Relaxed surfaces of TiZn2Rh3 (P4/nmm)

Miller indices refer to the conventional cell with roughly a = 4.3 Å, c = 9.0 Å. A slab's termination, or an adsorbate's site, needn't be the most stable one. Unless it was free, the lattice is the bulk crystal's, which may come from another functional.

A (001) slab (6 Rh, 2 Ti and 4 Zn atoms), relaxed in RPBE with the first 6 atoms held:
12
Lattice="4.3303 0 0 0 4.3303 0 0 0 22.3811" pbc="T T F"
Zn 3.248 3.248 6.145
Zn 1.083 1.083 6.182
Rh 3.248 1.083 7.602
Rh 1.083 3.248 7.602
Zn 1.083 1.083 9.157
Ti 3.248 3.248 9.152
Rh 3.248 1.083 10.699
Rh 1.083 3.248 10.699
Ti 1.083 1.083 12.313
Zn 3.248 3.248 12.255
Rh 3.248 1.083 13.657
Rh 1.083 3.248 13.657

A (001) slab with CO added as an adsorbate (1 C, 1 O, 12 Rh, 4 Ti and 8 Zn atoms), relaxed in RPBE with the first 12 atoms held:
26
Lattice="4.3303 4.3303 0 -4.3303 4.3303 0 0 0 22.3811" pbc="T T F"
Zn -1.083 3.248 6.145
Zn 3.248 3.248 6.145
Zn 1.083 1.083 6.182
Zn 1.083 5.413 6.182
Rh -1.083 1.083 7.602
Rh -3.248 3.248 7.602
Rh 1.083 3.248 7.602
Rh -1.083 5.413 7.602
Zn 1.083 1.083 9.157
Ti -1.083 3.248 9.152
Ti 3.248 3.248 9.152
Zn 1.083 5.413 9.157
Rh -1.082 1.082 10.694
Rh -3.248 3.248 10.724
Rh 1.083 3.247 10.695
Rh -1.084 5.413 10.694
Ti 1.083 1.133 12.314
Zn -1.1 3.247 12.261
Ti 1.083 5.361 12.309
Zn -1.065 7.578 12.262
Rh 1.082 3.246 13.661
Rh -3.247 3.251 13.738
Rh -1.078 5.413 13.664
Rh 3.243 5.413 13.664
C -3.245 3.272 15.616
O -3.243 3.287 16.778

A (001) slab with CO added as an adsorbate (1 C, 1 O, 12 Rh, 4 Ti and 8 Zn atoms), relaxed in RPBE with the first 12 atoms held:
26
Lattice="4.3303 4.3303 0 -4.3303 4.3303 0 0 0 22.3811" pbc="T T F"
Zn -1.083 3.248 6.145
Zn 3.248 3.248 6.145
Zn 1.083 1.083 6.182
Zn 1.083 5.413 6.182
Rh -1.083 1.083 7.602
Rh -3.248 3.248 7.602
Rh 1.083 3.248 7.602
Rh -1.083 5.413 7.602
Zn 1.083 1.083 9.157
Ti -1.083 3.248 9.152
Ti 3.248 3.248 9.152
Zn 1.083 5.413 9.157
Rh -1.089 1.106 10.699
Rh -3.225 3.242 10.698
Rh 1.071 3.261 10.708
Rh -1.069 5.401 10.708
Zn 3.275 3.275 12.215
Zn -1.109 3.221 12.337
Ti -3.227 5.432 12.265
Ti 1.058 5.388 12.349
Rh 1.123 3.276 13.653
Rh -1.054 5.453 13.654
Rh -0.929 1.027 13.783
Rh -3.303 3.402 13.785
C 4.187 4.192 15.266
O 3.987 3.995 16.412
